Relaxed structures: Pm-3m RbCaF3(100) on P42/mnm SnO2(100)

3 cells of RbCaF3(100) on 4 of SnO2(100), with [011] along [001]; the film is strained by +2.1% and +1.0% in the plane and −0.3% along its normal. The learned potential PET-MAD placed the film on the substrate, for up to three pairs of terminations. DFT then relaxed up to 6 Å on each side of the interface, with the rest of the substrate held and the rest of the film rigid, and the same atoms of each slab alone.

The interface (15 Ca, 45 F, 64 O, 15 Rb and 32 Sn atoms), relaxed in r2SCAN+rVV10:
171
Lattice="-6.4097 0 0 -3.2048 -9.5039 0 0 0 53.76" pbc="T T F"
O -6.411 -7.779 6.59
O -3.206 -7.779 6.59
O -6.411 -3.027 6.59
O -3.206 -3.027 6.59
Sn -8.013 -7.183 7.624
Sn -4.808 -7.183 7.624
Sn -4.808 -2.431 7.624
Sn -1.603 -2.431 7.624
O -6.41 -6.079 8.483
O -3.205 -6.079 8.483
O -6.41 -1.327 8.483
O -3.205 -1.327 8.483
O -8.013 -8.531 9.141
O -4.809 -8.531 9.141
O -4.809 -3.779 9.141
O -1.604 -3.779 9.141
Sn -6.411 -9.499 10.026
Sn -3.206 -9.499 10.026
Sn -6.411 -4.747 10.026
Sn -3.206 -4.747 10.026
O -8.013 -5.681 10.934
O -4.809 -5.681 10.934
O -4.809 -0.93 10.934
O -1.604 -0.93 10.934
O -6.41 -8.053 11.485
O -3.205 -8.053 11.485
O -6.41 -3.301 11.485
O -3.205 -3.301 11.485
Sn -8.012 -7.128 12.398
Sn -4.807 -7.128 12.398
Sn -4.807 -2.376 12.398
Sn -1.602 -2.376 12.398
O -6.41 -6.204 13.322
O -3.205 -6.204 13.322
O -6.41 -1.452 13.322
O -3.205 -1.452 13.322
O -8.012 -8.58 13.851
O -4.807 -8.58 13.851
O -4.807 -3.828 13.851
O -1.602 -3.828 13.851
Sn -6.41 -4.752 14.774
Sn -3.205 -4.752 14.774
Sn -3.205 0 14.774
Sn 0 0 14.774
O -8.012 -5.676 15.697
O -4.807 -5.676 15.697
O -4.807 -0.923 15.697
O -1.602 -0.923 15.697
O -6.41 -8.052 16.227
O -3.205 -8.052 16.227
O -6.41 -3.3 16.227
O -3.205 -3.3 16.227
Sn -8.012 -7.128 17.15
Sn -4.807 -7.128 17.15
Sn -4.807 -2.376 17.15
Sn -1.602 -2.376 17.15
O -6.41 -6.204 18.073
O -3.205 -6.204 18.073
O -6.41 -1.452 18.073
O -3.205 -1.452 18.073
O -8.012 -8.58 18.602
O -4.807 -8.58 18.602
O -4.807 -3.828 18.602
O -1.602 -3.828 18.602
Sn -6.41 -4.752 19.526
Sn -3.205 -4.752 19.526
Sn -3.205 0 19.526
Sn 0 0 19.526
O -8.012 -5.67 20.401
O -4.807 -5.677 20.398
O -1.603 -0.95 20.459
O -4.807 -0.943 20.467
O -6.418 -8.054 20.978
O -3.197 -8.054 20.978
O -6.406 -3.332 21.019
O -3.209 -3.332 21.019
Sn -8.012 -7.072 21.87
Sn -4.807 -7.077 21.867
Sn -4.807 -2.409 21.927
Sn -1.603 -2.425 21.926
O -6.412 -6.112 22.712
O -3.203 -6.112 22.712
O -6.419 -1.437 22.824
O -3.196 -1.437 22.825
O -4.808 -8.513 23.303
O -8.012 -8.45 23.401
O -4.808 -3.687 23.523
O -1.603 -3.727 23.515
Sn -9.612 -9.502 24.201
Sn -6.413 -9.502 24.201
Sn -6.389 -4.834 24.355
Sn -3.226 -4.834 24.355
O -8.012 -5.796 25.096
O -4.807 -5.824 25.082
O -4.808 -0.649 25.281
O -1.603 -0.382 25.388
F -6.395 -3.738 26.163
F -3.221 -3.738 26.164
Ca -4.809 -2.17 27.126
Ca -8.014 -5.736 27.312
Ca -4.808 -8.758 27.449
F -6.421 -7.162 27.681
F -3.194 -7.165 27.68
F -6.414 -0.824 27.827
F -3.205 -0.823 27.824
F -8.018 -5.181 29.445
F -4.807 -2.786 29.351
Rb -8.012 -8.763 29.534
F -4.812 -8.643 29.585
Rb -4.806 -5.658 29.623
Rb -1.608 -2.299 29.624
Ca -4.81 -8.737 31.69
F -6.412 -7.153 31.69
F -3.207 -7.153 31.69
Ca -8.015 -5.569 31.69
F -6.412 -3.985 31.69
F -3.207 -3.985 31.69
Ca -4.81 -2.401 31.69
F -6.412 -0.817 31.69
F -3.207 -0.817 31.69
Rb -8.015 -8.737 33.902
F -4.81 -8.737 33.902
F -8.015 -5.569 33.902
Rb -4.81 -5.569 33.902
F -4.81 -2.401 33.902
Rb -1.605 -2.401 33.902
Ca -4.81 -8.737 36.114
F -6.412 -7.153 36.114
F -3.207 -7.153 36.114
Ca -8.015 -5.569 36.114
F -6.412 -3.985 36.114
F -3.207 -3.985 36.114
Ca -4.81 -2.401 36.114
F -6.412 -0.817 36.114
F -3.207 -0.817 36.114
Rb -8.015 -8.737 38.326
F -4.81 -8.737 38.326
F -8.015 -5.569 38.326
Rb -4.81 -5.569 38.326
F -4.81 -2.401 38.326
Rb -1.605 -2.401 38.326
Ca -4.81 -8.737 40.538
F -6.412 -7.153 40.538
F -3.207 -7.153 40.538
Ca -8.015 -5.569 40.538
F -6.412 -3.985 40.538
F -3.207 -3.985 40.538
Ca -4.81 -2.401 40.538
F -6.412 -0.817 40.538
F -3.207 -0.817 40.538
Rb -8.018 -8.74 42.708
F -4.804 -8.732 42.742
F -8.008 -5.564 42.742
Rb -4.813 -5.572 42.708
F -4.804 -2.396 42.742
Rb -1.608 -2.404 42.708
F -6.414 -7.155 44.926
F -3.204 -7.154 44.925
F -6.409 -3.986 44.925
F -3.209 -3.987 44.926
F -6.414 -0.819 44.926
F -3.204 -0.818 44.925
Ca -4.811 -8.738 44.965
Ca -8.016 -5.57 44.965
Ca -4.811 -2.402 44.965
Rb -8.009 -8.735 46.905
Rb -4.804 -5.567 46.905
Rb -1.599 -2.399 46.905
F -4.805 -8.732 47.153
F -8.01 -5.564 47.153
F -4.805 -2.396 47.153

The strained slab of Pm-3m RbCaF3(100) alone (15 Ca, 45 F and 15 Rb atoms), relaxed in r2SCAN+rVV10:
75
Lattice="-6.4097 0 0 -3.2048 -9.5039 0 0 0 33.6" pbc="T T F"
Ca -4.814 -8.731 6.898
F -6.418 -7.149 6.912
F -3.212 -7.147 6.913
Ca -8.018 -5.563 6.898
F -6.414 -3.981 6.913
F -3.21 -3.978 6.91
Ca -4.814 -2.395 6.898
F -6.417 -0.812 6.908
F -3.212 -0.81 6.912
Rb -8.017 -8.727 9.008
F -4.815 -8.733 9.044
F -8.022 -5.563 9.044
Rb -4.811 -5.558 9.015
F -4.815 -2.397 9.044
Rb -1.609 -2.394 9.013
Ca -4.816 -8.731 11.252
F -6.418 -7.147 11.252
F -3.213 -7.147 11.252
Ca -8.021 -5.563 11.252
F -6.418 -3.979 11.252
F -3.213 -3.979 11.252
Ca -4.816 -2.395 11.252
F -6.418 -0.811 11.252
F -3.213 -0.811 11.252
Rb -8.021 -8.731 13.464
F -4.816 -8.731 13.464
F -8.021 -5.563 13.464
Rb -4.816 -5.563 13.464
F -4.816 -2.395 13.464
Rb -1.611 -2.395 13.464
Ca -4.816 -8.731 15.676
F -6.418 -7.147 15.676
F -3.213 -7.147 15.676
Ca -8.021 -5.563 15.676
F -6.418 -3.979 15.676
F -3.213 -3.979 15.676
Ca -4.816 -2.395 15.676
F -6.418 -0.811 15.676
F -3.213 -0.811 15.676
Rb -8.021 -8.731 17.888
F -4.816 -8.731 17.888
F -8.021 -5.563 17.888
Rb -4.816 -5.563 17.888
F -4.816 -2.395 17.888
Rb -1.611 -2.395 17.888
Ca -4.816 -8.731 20.1
F -6.418 -7.147 20.1
F -3.213 -7.147 20.1
Ca -8.021 -5.563 20.1
F -6.418 -3.979 20.1
F -3.213 -3.979 20.1
Ca -4.816 -2.395 20.1
F -6.418 -0.811 20.1
F -3.213 -0.811 20.1
Rb -8.024 -8.734 22.27
F -4.81 -8.726 22.304
F -8.014 -5.558 22.304
Rb -4.819 -5.566 22.27
F -4.81 -2.39 22.304
Rb -1.614 -2.398 22.27
Ca -4.817 -8.732 24.527
F -6.42 -7.149 24.488
F -3.21 -7.148 24.487
Ca -8.022 -5.564 24.527
F -6.415 -3.98 24.487
F -3.215 -3.981 24.488
Ca -4.817 -2.396 24.527
F -6.42 -0.813 24.488
F -3.21 -0.812 24.487
Rb -8.015 -8.729 26.467
Rb -4.81 -5.561 26.467
Rb -1.605 -2.393 26.467
F -4.811 -8.726 26.715
F -8.016 -5.558 26.715
F -4.811 -2.39 26.715

The interface (15 Ca, 45 F, 64 O, 15 Rb and 32 Sn atoms), relaxed in r2SCAN+rVV10:
171
Lattice="-6.4097 0 0 -3.2048 -9.5039 0 0 0 53.76" pbc="T T F"
O -6.411 -7.779 6.924
O -3.206 -7.779 6.924
O -6.411 -3.027 6.924
O -3.206 -3.027 6.924
Sn -8.013 -7.183 7.958
Sn -4.808 -7.183 7.958
Sn -4.808 -2.431 7.958
Sn -1.603 -2.431 7.958
O -6.41 -6.079 8.817
O -3.205 -6.079 8.817
O -6.41 -1.327 8.817
O -3.205 -1.327 8.817
O -8.013 -8.531 9.475
O -4.809 -8.531 9.475
O -4.809 -3.779 9.475
O -1.604 -3.779 9.475
Sn -6.411 -9.499 10.36
Sn -3.206 -9.499 10.36
Sn -6.411 -4.747 10.36
Sn -3.206 -4.747 10.36
O -8.013 -5.681 11.268
O -4.809 -5.681 11.268
O -4.809 -0.93 11.268
O -1.604 -0.93 11.268
O -6.41 -8.053 11.819
O -3.205 -8.053 11.819
O -6.41 -3.301 11.819
O -3.205 -3.301 11.819
Sn -8.012 -7.128 12.732
Sn -4.807 -7.128 12.732
Sn -4.807 -2.376 12.732
Sn -1.602 -2.376 12.732
O -6.41 -6.204 13.655
O -3.205 -6.204 13.655
O -6.41 -1.452 13.655
O -3.205 -1.452 13.655
O -8.012 -8.58 14.184
O -4.807 -8.58 14.184
O -4.807 -3.828 14.184
O -1.602 -3.828 14.184
Sn -6.41 -4.752 15.108
Sn -3.205 -4.752 15.108
Sn -3.205 0 15.108
Sn 0 0 15.108
O -8.012 -5.676 16.031
O -4.807 -5.676 16.031
O -4.807 -0.923 16.031
O -1.602 -0.923 16.031
O -6.41 -8.052 16.56
O -3.205 -8.052 16.56
O -6.41 -3.3 16.56
O -3.205 -3.3 16.56
Sn -8.012 -7.128 17.484
Sn -4.807 -7.128 17.484
Sn -4.807 -2.376 17.484
Sn -1.602 -2.376 17.484
O -6.41 -6.204 18.407
O -3.205 -6.204 18.407
O -6.41 -1.452 18.407
O -3.205 -1.452 18.407
O -8.012 -8.58 18.936
O -4.807 -8.58 18.936
O -4.807 -3.828 18.936
O -1.602 -3.828 18.936
Sn -6.41 -4.752 19.86
Sn -3.205 -4.752 19.86
Sn -3.205 0 19.86
Sn 0 0 19.86
O -4.798 -0.941 20.733
O -1.611 -0.941 20.733
O -8.012 -5.696 20.774
O -4.808 -5.695 20.773
O -6.41 -3.318 21.318
O -3.205 -3.325 21.324
O -6.41 -8.075 21.355
O -3.205 -8.104 21.396
Sn -4.792 -2.359 22.202
Sn -1.618 -2.359 22.202
Sn -7.979 -7.117 22.271
Sn -4.84 -7.117 22.271
O -6.411 -1.362 22.961
O -3.205 -6.173 23.072
O -3.205 -1.348 23.083
O -6.409 -6.094 23.191
O -4.786 -3.655 23.767
O -1.623 -3.653 23.771
O -7.984 -8.425 23.877
O -4.837 -8.424 23.876
Sn -3.203 -4.854 24.525
Sn -6.411 -0.083 24.469
Sn -6.409 -4.574 24.753
Sn -3.206 -0.114 24.765
O -4.898 -0.956 25.469
O -1.514 -0.954 25.474
O -8.048 -5.372 25.641
O -4.768 -5.364 25.64
F -6.411 -3.446 26.655
F -6.415 -9.082 26.931
F -3.244 -7.226 27.192
Rb -3.191 -3.093 27.246
Rb -6.382 -6.545 27.506
Rb -6.4 -0.198 27.721
Ca -6.4 -3.356 29.086
Ca -3.196 -6.502 29.198
F -8.025 -4.869 29.183
F -4.772 -4.863 29.19
F -4.74 -1.792 29.182
F -1.65 -1.79 29.186
Ca -3.196 -0.11 29.238
F -7.983 -8.085 29.562
F -4.818 -8.089 29.582
F -6.403 -3.317 31.328
F -3.192 -6.341 31.414
Rb -3.196 -3.345 31.408
F -3.208 -0.348 31.406
Rb -6.402 -6.436 31.478
Rb -6.397 -0.165 31.531
F -8.005 -8.075 33.587
F -4.8 -8.075 33.587
Ca -3.197 -6.491 33.587
F -8.005 -4.907 33.587
F -4.8 -4.907 33.587
Ca -6.402 -3.323 33.587
F -4.8 -1.739 33.587
F -1.595 -1.739 33.587
Ca -3.197 -0.155 33.587
Rb -6.402 -6.491 35.8
F -3.197 -6.491 35.8
F -6.402 -3.323 35.8
Rb -3.197 -3.323 35.8
Rb -6.402 -0.155 35.8
F -3.197 -0.155 35.8
F -8.005 -8.075 38.012
F -4.8 -8.075 38.012
Ca -3.197 -6.491 38.012
F -8.005 -4.907 38.012
F -4.8 -4.907 38.012
Ca -6.402 -3.323 38.012
F -4.8 -1.739 38.012
F -1.595 -1.739 38.012
Ca -3.197 -0.155 38.012
Rb -6.402 -6.491 40.224
F -3.197 -6.491 40.224
F -6.402 -3.323 40.224
Rb -3.197 -3.323 40.224
Rb -6.402 -0.155 40.224
F -3.197 -0.155 40.224
F -8.005 -8.075 42.436
F -4.8 -8.075 42.436
Ca -3.197 -6.491 42.436
F -8.005 -4.907 42.436
F -4.8 -4.907 42.436
Ca -6.402 -3.323 42.436
F -4.8 -1.739 42.436
F -1.595 -1.739 42.436
Ca -3.197 -0.155 42.436
F -3.192 -6.49 44.649
F -6.396 -3.322 44.649
F -3.192 -0.154 44.649
Rb -6.401 -6.489 44.675
Rb -3.196 -3.321 44.675
Rb -6.401 -0.153 44.675
F -8.005 -8.077 46.8
F -4.801 -8.073 46.793
Ca -3.196 -6.492 46.794
F -8.005 -4.905 46.793
F -4.801 -4.909 46.8
Ca -6.401 -3.324 46.794
F -4.801 -1.737 46.793
F -1.596 -1.741 46.8
Ca -3.196 -0.156 46.794

The strained slab of Pm-3m RbCaF3(100) alone (15 Ca, 45 F and 15 Rb atoms), relaxed in r2SCAN+rVV10:
75
Lattice="-6.4097 0 0 -3.2048 -9.5039 0 0 0 33.6" pbc="T T F"
F -2.973 -6.269 6.9
F -6.637 -3.312 6.948
F -2.989 -0.402 6.904
Rb -6.536 -6.384 7.142
Rb -3.093 -3.331 7.137
Rb -0.121 -0.31 7.142
F -8.052 -8.128 9.021
F -4.844 -8.049 9.012
Ca -3.209 -6.498 9.06
F -4.816 -4.92 9.074
Ca -6.408 -3.335 9.125
F -4.801 -1.763 9.094
Ca -3.208 -0.171 9.065
F -7.996 -4.932 9.278
F -1.58 -1.732 9.287
F -3.259 -6.564 11.292
Rb -6.383 -6.504 11.342
F -6.29 -3.343 11.323
Rb -3.224 -3.329 11.335
Rb -6.397 -0.145 11.341
F -3.242 -0.091 11.294
F -8.007 -8.078 13.503
F -4.802 -8.078 13.503
Ca -3.2 -6.494 13.503
F -8.007 -4.91 13.503
F -4.802 -4.91 13.503
Ca -6.405 -3.326 13.503
F -4.802 -1.742 13.503
F -1.598 -1.742 13.503
Ca -3.2 -0.158 13.503
Rb -6.405 -6.494 15.716
F -3.2 -6.494 15.716
F -6.405 -3.326 15.716
Rb -3.2 -3.326 15.716
Rb -6.405 -0.158 15.716
F -3.2 -0.158 15.716
F -8.007 -8.078 17.927
F -4.802 -8.078 17.927
Ca -3.2 -6.494 17.927
F -8.007 -4.91 17.927
F -4.802 -4.91 17.927
Ca -6.405 -3.326 17.927
F -4.802 -1.742 17.927
F -1.598 -1.742 17.927
Ca -3.2 -0.158 17.927
Rb -6.405 -6.494 20.14
F -3.2 -6.494 20.14
F -6.405 -3.326 20.14
Rb -3.2 -3.326 20.14
Rb -6.405 -0.158 20.14
F -3.2 -0.158 20.14
F -8.007 -8.078 22.352
F -4.802 -8.078 22.352
Ca -3.2 -6.494 22.352
F -8.007 -4.91 22.352
F -4.802 -4.91 22.352
Ca -6.405 -3.326 22.352
F -4.802 -1.742 22.352
F -1.598 -1.742 22.352
Ca -3.2 -0.158 22.352
Rb -6.404 -6.492 24.591
F -3.194 -6.493 24.565
F -6.399 -3.325 24.565
Rb -3.199 -3.325 24.591
Rb -6.404 -0.157 24.591
F -3.194 -0.157 24.565
F -8.008 -8.08 26.716
F -4.803 -8.076 26.709
Ca -3.199 -6.495 26.71
F -8.008 -4.908 26.709
F -4.803 -4.912 26.716
Ca -6.404 -3.327 26.71
F -4.803 -1.74 26.709
F -1.598 -1.744 26.716
Ca -3.199 -0.159 26.71
